Relaxed structures: Cmce Bi2TeO6(111) on P63/mmc BN(0001)

1 cell of Bi2TeO6(111) on 12 of BN(0001), with [10-1] along [11-20]; the film is strained by +4.9% and −3.4% in the plane and −0.7% along its normal. The learned potential PET-MAD placed the film on the substrate, for up to three pairs of terminations. DFT then relaxed up to 6 Å on each side of the interface, with the rest of the substrate held and the rest of the film rigid, and the same atoms of each slab alone.

The interface (72 B, 20 Bi, 72 N, 60 O and 10 Te atoms), relaxed in r2SCAN+rVV10:
234
Lattice="-7.5069 0 0 2.5023 -8.6682 0 0 0 50.4" pbc="T T F"
N -3.737 -7.946 6.751
N -1.235 -7.946 6.751
N 1.268 -7.946 6.751
B -4.988 -7.223 6.752
B -2.486 -7.223 6.752
B 0.017 -7.223 6.752
N -4.988 -5.779 6.751
N -2.486 -5.779 6.751
N 0.016 -5.779 6.751
B -3.737 -5.056 6.752
B -1.235 -5.056 6.752
B 1.268 -5.056 6.752
N -6.239 -3.611 6.751
N -3.737 -3.611 6.751
N -1.235 -3.611 6.751
B -4.988 -2.889 6.752
B -2.486 -2.889 6.752
B 0.017 -2.889 6.752
N -4.988 -1.444 6.751
N -2.486 -1.444 6.751
N 0.017 -1.444 6.751
B -6.239 -0.722 6.752
B -3.737 -0.722 6.752
B -1.235 -0.722 6.752
B -3.763 -7.955 10.075
B -1.261 -7.955 10.075
B 1.242 -7.955 10.075
N -5.014 -7.233 10.074
N -2.512 -7.233 10.074
N -0.01 -7.233 10.074
B -5.014 -5.788 10.075
B -2.512 -5.788 10.075
B -0.01 -5.788 10.075
N -3.763 -5.066 10.074
N -1.261 -5.066 10.074
N 1.241 -5.066 10.074
B -6.265 -3.621 10.075
B -3.763 -3.621 10.075
B -1.261 -3.621 10.075
N -5.014 -2.898 10.074
N -2.512 -2.898 10.074
N -0.01 -2.898 10.074
B -5.014 -1.454 10.075
B -2.512 -1.454 10.075
B -0.01 -1.454 10.075
N -6.266 -0.732 10.074
N -3.763 -0.732 10.074
N -1.261 -0.732 10.074
N -3.753 -7.946 13.443
N -1.251 -7.946 13.443
N 1.251 -7.946 13.443
B -5.005 -7.223 13.443
B -2.502 -7.223 13.443
B 0 -7.223 13.443
N -5.005 -5.779 13.443
N -2.502 -5.779 13.443
N 0 -5.779 13.443
B -3.753 -5.056 13.443
B -1.251 -5.056 13.443
B 1.251 -5.056 13.443
N -6.256 -3.612 13.443
N -3.753 -3.612 13.443
N -1.251 -3.612 13.443
B -5.005 -2.889 13.443
B -2.502 -2.889 13.443
B 0 -2.889 13.443
N -5.005 -1.445 13.443
N -2.502 -1.445 13.443
N 0 -1.445 13.443
B -6.256 -0.722 13.443
B -3.753 -0.722 13.443
B -1.251 -0.722 13.443
B -3.753 -7.946 16.679
B -1.251 -7.946 16.679
B 1.251 -7.946 16.679
N -5.005 -7.223 16.679
N -2.502 -7.223 16.679
N 0 -7.223 16.679
B -5.005 -5.779 16.679
B -2.502 -5.779 16.679
B 0 -5.779 16.679
N -3.753 -5.056 16.679
N -1.251 -5.056 16.679
N 1.251 -5.056 16.679
B -6.256 -3.612 16.679
B -3.753 -3.612 16.679
B -1.251 -3.612 16.679
N -5.005 -2.889 16.679
N -2.502 -2.889 16.679
N 0 -2.889 16.679
B -5.005 -1.445 16.679
B -2.502 -1.445 16.679
B 0 -1.445 16.679
N -6.256 -0.722 16.679
N -3.753 -0.722 16.679
N -1.251 -0.722 16.679
N -3.761 -7.943 19.932
N -1.257 -7.944 19.93
N 1.245 -7.945 19.935
B -5.012 -7.22 19.933
B -2.509 -7.222 19.931
B -0.006 -7.221 19.932
N -5.011 -5.776 19.937
N -2.508 -5.778 19.931
N -0.008 -5.777 19.936
B -3.759 -5.055 19.937
B -1.259 -5.053 19.937
B 1.244 -5.055 19.938
N -6.261 -3.611 19.94
N -3.76 -3.611 19.937
N -1.258 -3.608 19.938
B -5.011 -2.888 19.938
B -2.51 -2.888 19.937
B -0.006 -2.889 19.939
N -5.012 -1.443 19.934
N -2.509 -1.442 19.935
N -0.006 -1.444 19.936
B -6.263 -0.72 19.932
B -3.761 -0.72 19.931
B -1.257 -0.721 19.933
B -1.275 -7.952 23.121
B -3.768 -7.946 23.132
N -2.52 -7.23 23.115
N -3.77 -0.731 23.14
B 1.232 -7.945 23.155
N -5.022 -7.229 23.179
N -0.022 -7.231 23.165
B -5.019 -5.776 23.202
B -2.521 -5.781 23.224
B -0.02 -5.779 23.206
N -3.774 -5.061 23.196
N -1.266 -5.064 23.2
N 1.234 -5.061 23.237
B -6.273 -3.615 23.235
B -3.773 -3.622 23.216
B -1.269 -3.625 23.225
N -5.022 -2.893 23.203
N -2.52 -2.899 23.207
N -0.019 -2.897 23.224
B -5.023 -1.457 23.166
B -2.523 -1.464 23.167
B -0.018 -1.461 23.211
N -6.276 -0.727 23.18
N -1.272 -0.727 23.201
O -2.58 -6.099 25.761
Bi -2.045 -0.188 26.228
O -3.963 -1.365 26.325
Bi -5.695 -0.02 26.316
O -0.315 -1.372 26.361
O -5.638 -3.805 26.804
O -0.029 -5.859 26.974
O 2.115 -7.325 27.211
O -1.973 -3.721 27.288
Te -1.996 -5.609 27.427
Te -5.687 -5.495 27.5
O -2.015 -7.533 27.835
O -3.859 -5.377 28.155
O -5.906 -1.042 28.221
O -2.167 -1.02 28.216
Bi -3.94 -2.452 28.308
Bi -0.336 -2.328 28.363
O -1.464 -5.574 29.332
O 1.263 -5.232 29.263
Bi -3.399 -8.148 29.841
Bi 0.275 -8.064 29.941
O -0.365 -0.64 30.078
O -4.084 -0.678 30.191
O -2.177 -3.07 30.321
O -5.33 -3.037 30.716
O -3.773 -5.351 30.946
Te -5.659 -4.822 31.119
Te -1.888 -4.768 31.058
O 1.565 -6.664 31.418
O -0.015 -4.29 31.396
O -1.576 -6.516 31.761
O -5.987 -0.284 31.987
O -2.255 -0.192 31.986
Bi -4.16 -1.488 32.309
Bi -0.341 -1.467 32.362
O -2.265 -3.928 32.817
O -5.404 -4.747 33.016
Bi -3.501 -7.193 33.52
Bi 0.185 -7.216 33.469
O 2.096 -8.488 33.841
O -1.676 -8.399 33.849
O -6.09 -2.156 34.068
O -1.691 -2.04 34.545
O -0.106 -4.456 34.575
Te -5.739 -3.9 34.753
Te -1.985 -3.899 34.754
O -3.865 -3.345 34.931
O -2.284 -5.757 34.96
O -5.385 -5.644 35.435
O 0.213 -8.08 35.662
O -3.562 -7.988 35.66
Bi -4.15 -0.595 36.037
Bi -0.462 -0.615 35.983
O -6.075 -3.056 36.492
O -1.706 -3.875 36.69
Bi -3.624 -6.344 37.144
Bi 0.197 -6.321 37.194
O -1.713 -7.616 37.516
O 2.022 -7.527 37.524
O -2.392 -1.284 37.743
O -3.933 -3.544 38.107
O -5.5 -1.168 38.219
Te -5.794 -3.026 38.428
Te -2.041 -3.028 38.428
O -0.167 -2.473 38.606
O 1.369 -4.83 38.774
O -1.756 -4.728 39.191
O 0.128 -7.119 39.335
O -3.593 -7.16 39.436
Bi -1.719 -8.404 39.585
Bi 1.956 -8.322 39.686
O -2.473 -2.196 40.168
O -5.183 -2.724 40.294
Bi -3.629 -5.47 41.164
Bi -0.013 -5.393 41.205
O -1.799 -6.805 41.331
O 1.948 -6.768 41.313
O -0.09 -2.434 41.359
O -1.909 -0.256 41.664
Te -5.771 -2.316 42.032
Te -1.955 -2.189 42.087
O -2.001 -4.082 42.213
O -6.081 -0.476 42.324
O -3.912 -1.89 42.538
O -5.809 -3.995 42.762
Bi 1.722 -7.822 43.228
O -0.016 -6.489 43.205
O -3.646 -6.431 43.163
Bi -1.933 -7.615 43.32
O -1.37 -1.642 43.759

The strained slab of Cmce Bi2TeO6(111) alone (20 Bi, 60 O and 10 Te atoms), relaxed in r2SCAN+rVV10:
90
Lattice="-7.5069 0 0 2.5023 -8.6682 0 0 0 32" pbc="T T F"
O -2.547 -6.121 6.999
Bi -2.019 -0.167 7.471
Bi -3.167 -8.629 7.551
O -0.309 -1.361 7.611
O -3.936 -1.289 7.58
O -5.788 -3.738 8.233
O -0.022 -5.934 8.269
O -5.34 -7.292 8.439
O -1.905 -3.718 8.518
Te -1.992 -5.591 8.666
Te -5.7 -5.483 8.784
O -2.065 -7.505 9.107
O -3.864 -5.284 9.36
O -5.902 -1.012 9.464
O -2.142 -0.96 9.455
Bi -3.954 -2.363 9.618
Bi -0.316 -2.335 9.577
O -1.484 -5.559 10.587
O 1.287 -5.371 10.569
Bi -3.407 -8.135 11.111
Bi 0.299 -8.045 11.22
O -4.088 -0.69 11.433
O -0.356 -0.609 11.359
O -2.196 -3.069 11.599
O -5.323 -3.065 11.941
O -3.777 -5.37 12.213
Te -1.893 -4.766 12.319
Te -5.657 -4.837 12.392
O 1.568 -6.674 12.73
O -0.014 -4.299 12.65
O -1.576 -6.513 13.03
O -5.987 -0.281 13.256
O -2.255 -0.189 13.255
Bi -4.16 -1.484 13.578
Bi -0.341 -1.464 13.632
O -2.265 -3.925 14.087
O -5.404 -4.745 14.285
Bi 0.186 -7.213 14.738
Bi -3.501 -7.19 14.789
O 2.096 -8.485 15.111
O -1.676 -8.396 15.119
O -6.09 -2.153 15.337
O -0.106 -4.453 15.844
O -1.691 -2.037 15.814
Te -5.739 -3.897 16.022
Te -1.985 -3.896 16.023
O -2.283 -5.754 16.229
O -3.865 -3.342 16.201
O -5.385 -5.641 16.704
O 0.214 -8.077 16.931
O -3.561 -7.985 16.93
Bi -4.15 -0.592 17.306
Bi -0.462 -0.612 17.253
O -6.074 -3.053 17.761
O -1.706 -3.872 17.959
Bi -3.623 -6.341 18.413
Bi 0.197 -6.318 18.464
O -1.713 -7.613 18.785
O 2.022 -7.524 18.793
O -2.392 -1.281 19.012
O -3.932 -3.541 19.376
O -5.5 -1.165 19.489
Te -5.794 -3.023 19.697
Te -2.041 -3.025 19.697
O -0.167 -2.47 19.875
O 1.369 -4.827 20.044
O -1.755 -4.725 20.46
O 0.128 -7.116 20.604
O -3.592 -7.157 20.705
Bi -1.719 -8.401 20.854
Bi 1.956 -8.319 20.955
O -2.473 -2.192 21.437
O -5.182 -2.72 21.563
Bi -3.629 -5.467 22.433
Bi -0.013 -5.39 22.474
O -1.799 -6.802 22.6
O 1.948 -6.765 22.582
O -0.09 -2.431 22.628
O -1.909 -0.253 22.933
Te -5.771 -2.313 23.301
Te -1.954 -2.187 23.357
O -2.001 -4.079 23.482
O -6.081 -0.473 23.593
O -3.912 -1.887 23.807
O -5.809 -3.992 24.031
O -3.646 -6.428 24.432
Bi 1.722 -7.819 24.498
O -0.016 -6.486 24.474
Bi -1.933 -7.612 24.589
O -1.37 -1.639 25.028

The interface (72 B, 20 Bi, 72 N, 60 O and 10 Te atoms), relaxed in r2SCAN+rVV10:
234
Lattice="-7.5069 0 0 2.5023 -8.6682 0 0 0 50.4" pbc="T T F"
N -3.737 -7.946 6.834
N -1.235 -7.946 6.834
N 1.268 -7.946 6.834
B -4.988 -7.223 6.835
B -2.486 -7.223 6.835
B 0.017 -7.223 6.835
N -4.988 -5.779 6.834
N -2.486 -5.779 6.834
N 0.016 -5.779 6.834
B -3.737 -5.056 6.835
B -1.235 -5.056 6.835
B 1.268 -5.056 6.835
N -6.239 -3.611 6.834
N -3.737 -3.611 6.834
N -1.235 -3.611 6.834
B -4.988 -2.889 6.835
B -2.486 -2.889 6.835
B 0.017 -2.889 6.835
N -4.988 -1.444 6.834
N -2.486 -1.444 6.834
N 0.017 -1.444 6.834
B -6.239 -0.722 6.835
B -3.737 -0.722 6.835
B -1.235 -0.722 6.835
B -3.763 -7.955 10.158
B -1.261 -7.955 10.158
B 1.242 -7.955 10.158
N -5.014 -7.233 10.157
N -2.512 -7.233 10.157
N -0.01 -7.233 10.157
B -5.014 -5.788 10.158
B -2.512 -5.788 10.158
B -0.01 -5.788 10.158
N -3.763 -5.066 10.157
N -1.261 -5.066 10.157
N 1.241 -5.066 10.157
B -6.265 -3.621 10.158
B -3.763 -3.621 10.158
B -1.261 -3.621 10.158
N -5.014 -2.898 10.157
N -2.512 -2.898 10.157
N -0.01 -2.898 10.157
B -5.014 -1.454 10.158
B -2.512 -1.454 10.158
B -0.01 -1.454 10.158
N -6.266 -0.732 10.157
N -3.763 -0.732 10.157
N -1.261 -0.732 10.157
N -3.753 -7.946 13.526
N -1.251 -7.946 13.526
N 1.251 -7.946 13.526
B -5.005 -7.223 13.526
B -2.502 -7.223 13.526
B 0 -7.223 13.526
N -5.005 -5.779 13.526
N -2.502 -5.779 13.526
N 0 -5.779 13.526
B -3.753 -5.056 13.526
B -1.251 -5.056 13.526
B 1.251 -5.056 13.526
N -6.256 -3.612 13.526
N -3.753 -3.612 13.526
N -1.251 -3.612 13.526
B -5.005 -2.889 13.526
B -2.502 -2.889 13.526
B 0 -2.889 13.526
N -5.005 -1.445 13.526
N -2.502 -1.445 13.526
N 0 -1.445 13.526
B -6.256 -0.722 13.526
B -3.753 -0.722 13.526
B -1.251 -0.722 13.526
B -3.753 -7.946 16.762
B -1.251 -7.946 16.762
B 1.251 -7.946 16.762
N -5.005 -7.223 16.762
N -2.502 -7.223 16.762
N 0 -7.223 16.762
B -5.005 -5.779 16.762
B -2.502 -5.779 16.762
B 0 -5.779 16.762
N -3.753 -5.056 16.762
N -1.251 -5.056 16.762
N 1.251 -5.056 16.762
B -6.256 -3.612 16.762
B -3.753 -3.612 16.762
B -1.251 -3.612 16.762
N -5.005 -2.889 16.762
N -2.502 -2.889 16.762
N 0 -2.889 16.762
B -5.005 -1.445 16.762
B -2.502 -1.445 16.762
B 0 -1.445 16.762
N -6.256 -0.722 16.762
N -3.753 -0.722 16.762
N -1.251 -0.722 16.762
N -3.697 -7.814 20.03
N -1.195 -7.814 20.033
N 1.309 -7.812 20.031
B -4.947 -7.09 20.03
B -2.446 -7.091 20.031
B 0.057 -7.093 20.032
N -4.947 -5.645 20.021
N -2.443 -5.647 20.026
N 0.058 -5.648 20.029
B -3.695 -4.925 20.023
B -1.192 -4.925 20.026
B 1.309 -4.924 20.024
N -6.197 -3.478 20.022
N -3.697 -3.48 20.02
N -1.194 -3.479 20.025
B -4.947 -2.756 20.02
B -2.446 -2.757 20.023
B 0.058 -2.757 20.023
N -4.946 -1.311 20.025
N -2.443 -1.313 20.026
N 0.058 -1.312 20.028
B -6.198 -0.59 20.029
B -3.695 -0.59 20.029
B -1.193 -0.588 20.03
N -3.61 -4.818 23.217
N 1.39 -4.82 23.241
B -6.115 -3.383 23.233
B -3.617 -3.38 23.206
N -2.368 -2.65 23.249
B -3.618 -7.705 23.337
B 1.393 -7.704 23.333
N -4.866 -6.989 23.296
N -2.364 -6.984 23.349
B -4.862 -5.548 23.306
B -2.367 -5.544 23.292
B 0.143 -5.542 23.301
N -1.112 -4.816 23.301
B -1.12 -3.374 23.257
N -4.868 -2.654 23.252
N 0.137 -2.651 23.288
B -4.869 -1.203 23.318
B -2.363 -1.199 23.304
B 0.135 -1.195 23.296
N -6.12 -0.484 23.323
N -3.617 -0.486 23.346
N -1.114 -0.481 23.296
B -1.113 -7.707 23.364
N 0.138 -6.982 23.357
O -4.755 -5.303 25.805
Bi 0.396 -3.064 26.346
Bi -3.468 -3.248 26.412
O -1.288 -1.814 26.419
O -5.18 -1.887 26.49
O -5.204 -7.927 26.872
O -1.408 -4.565 27.08
O -2.853 -6.818 27.253
O -0.64 -8.063 27.382
Te -4.765 -6.217 27.425
Te -1.065 -6.292 27.694
O 0.786 -5.683 27.788
O -4.348 -4.471 28.141
O 0.533 -2.287 28.343
O -3.21 -2.061 28.304
Bi -1.32 -0.705 28.306
Bi -5.039 -0.895 28.491
O -4.611 -6.938 29.277
O -1.412 -5.995 29.511
Bi -3.141 -3.691 30.084
Bi 0.583 -3.645 30.095
O -5.048 -2.426 30.246
O -0.785 -8.599 30.396
O -1.222 -2.455 30.37
O -0.036 -0.14 31.049
O 0.826 -6.44 31.074
Te -4.79 -6.979 31.217
Te -1.033 -6.984 31.265
O -4.493 -5.131 31.439
O -2.9 -7.428 31.481
O -1.321 -5.233 31.929
O -3.145 -2.889 32.154
O 0.587 -2.797 32.156
Bi -5.058 -1.614 32.531
Bi -1.239 -1.594 32.477
O -0.632 -7.821 32.986
O -5 -7.002 33.184
Bi -3.083 -4.534 33.638
Bi 0.604 -4.557 33.688
O -1.221 -3.351 34.018
O -4.993 -3.262 34.01
O -6.817 -0.925 34.237
O -2.791 -7.293 34.743
O -3.708 -1.041 34.713
Te -0.912 -7.851 34.922
Te -4.665 -7.849 34.922
O 0.968 -8.405 35.1
O -0.614 -5.993 35.128
O -5.019 -6.105 35.603
O 0.664 -3.761 35.829
O -3.111 -3.669 35.83
Bi -4.937 -2.466 36.152
Bi -1.25 -2.486 36.205
O -6.832 -0.025 36.66
O -1.191 -7.874 36.858
Bi 0.726 -5.406 37.312
Bi -3.094 -5.429 37.363
O -4.919 -4.223 37.692
O -1.184 -4.134 37.684
O -3.008 -1.797 37.911
O 1.018 -8.212 38.297
O 0.101 -1.913 38.388
Te -7.112 -0.055 38.596
Te -3.358 -0.053 38.596
O -4.285 -6.886 38.784
O -5.232 -0.609 38.774
O -1.116 -7.124 39.531
O -3.114 -4.701 39.597
O 0.725 -4.645 39.56
Bi -4.961 -3.409 39.829
Bi -1.101 -3.304 39.779
O -2.753 -1.032 40.301
O -7.447 -0.075 40.506
O 0.668 -2.62 41.234
Bi -3.124 -6.288 41.336
Bi 0.67 -6.24 41.357
O -1.183 -4.994 41.493
O -4.95 -4.867 41.61
O -5 -0.586 41.643
Te -3.159 -0.883 42.133
Te -6.876 -0.981 42.228
O -1.32 -1.472 42.569
O -3.515 -2.632 42.687
O -0.491 -7.844 42.77
O -4.531 -7.925 42.894
O -3.009 -5.31 43.383
O 0.582 -5.244 43.372
Bi -1.289 -4.093 43.443
Bi -5.094 -4.04 43.639
O -6.327 -2.057 43.714

The strained slab of Cmce Bi2TeO6(111) alone (20 Bi, 60 O and 10 Te atoms), relaxed in r2SCAN+rVV10:
90
Lattice="-7.5069 0 0 2.5023 -8.6682 0 0 0 32" pbc="T T F"
O -4.712 -5.301 7.045
Bi -3.468 -3.281 7.648
Bi 0.388 -3.036 7.563
O -5.167 -1.92 7.734
O -1.276 -1.793 7.676
O -5.168 -7.932 8.158
O -1.374 -4.564 8.316
O -2.819 -6.812 8.523
O -0.605 -8.06 8.673
Te -4.733 -6.215 8.67
Te -1.032 -6.285 8.955
O 0.819 -5.672 9.03
O -4.303 -4.466 9.38
O -3.189 -2.073 9.546
O 0.55 -2.338 9.567
Bi -1.306 -0.706 9.566
Bi -5.018 -0.916 9.732
O -4.589 -6.908 10.54
O -1.374 -5.973 10.77
Bi -3.123 -3.691 11.342
Bi 0.598 -3.656 11.352
O -5.037 -2.423 11.497
O -1.2 -2.454 11.626
O -0.771 -8.595 11.652
O 0.847 -6.44 12.334
O -0.019 -0.137 12.305
Te -4.769 -6.976 12.473
Te -1.013 -6.979 12.524
O -2.88 -7.42 12.743
O -4.477 -5.127 12.707
O -1.303 -5.229 13.187
O -3.126 -2.885 13.413
O 0.606 -2.793 13.414
Bi -1.221 -1.59 13.736
Bi -5.04 -1.61 13.789
O -0.613 -7.817 14.244
O -4.981 -6.998 14.442
Bi 0.623 -4.553 14.947
Bi -3.064 -4.53 14.896
O -4.974 -3.258 15.268
O -1.202 -3.347 15.276
O -6.798 -0.921 15.495
O -2.772 -7.289 16.001
O -3.689 -1.037 15.972
Te -4.646 -7.845 16.18
Te -0.893 -7.847 16.18
O 0.986 -8.401 16.358
O -0.595 -5.989 16.386
O -5 -6.101 16.861
O 0.683 -3.757 17.087
O -3.092 -3.666 17.088
Bi -4.919 -2.462 17.41
Bi -1.231 -2.482 17.463
O -6.813 -0.021 17.918
O -1.172 -7.87 18.116
Bi -3.075 -5.425 18.621
Bi 0.745 -5.402 18.57
O -1.165 -4.13 18.942
O -4.9 -4.219 18.951
O -2.989 -1.793 19.169
O 1.036 -8.208 19.555
O 0.12 -1.909 19.646
Te -7.093 -0.051 19.855
Te -3.339 -0.049 19.854
O -4.266 -6.882 20.042
O -5.214 -0.605 20.032
O -1.098 -7.12 20.789
O 0.744 -4.641 20.818
O -3.095 -4.697 20.856
Bi -1.082 -3.3 21.037
Bi -4.943 -3.405 21.087
O -2.734 -1.028 21.559
O -7.428 -0.071 21.765
O 0.687 -2.616 22.492
Bi -3.105 -6.284 22.594
Bi 0.688 -6.237 22.615
O -1.164 -4.99 22.751
O -4.931 -4.863 22.868
O -4.982 -0.582 22.902
Te -3.14 -0.879 23.392
Te -6.857 -0.977 23.487
O -1.301 -1.468 23.828
O -3.497 -2.628 23.946
O -0.473 -7.84 24.028
O -4.512 -7.921 24.152
O -2.99 -5.306 24.642
O 0.601 -5.24 24.631
Bi -1.27 -4.089 24.701
Bi -5.075 -4.037 24.897
O -6.308 -2.053 24.972
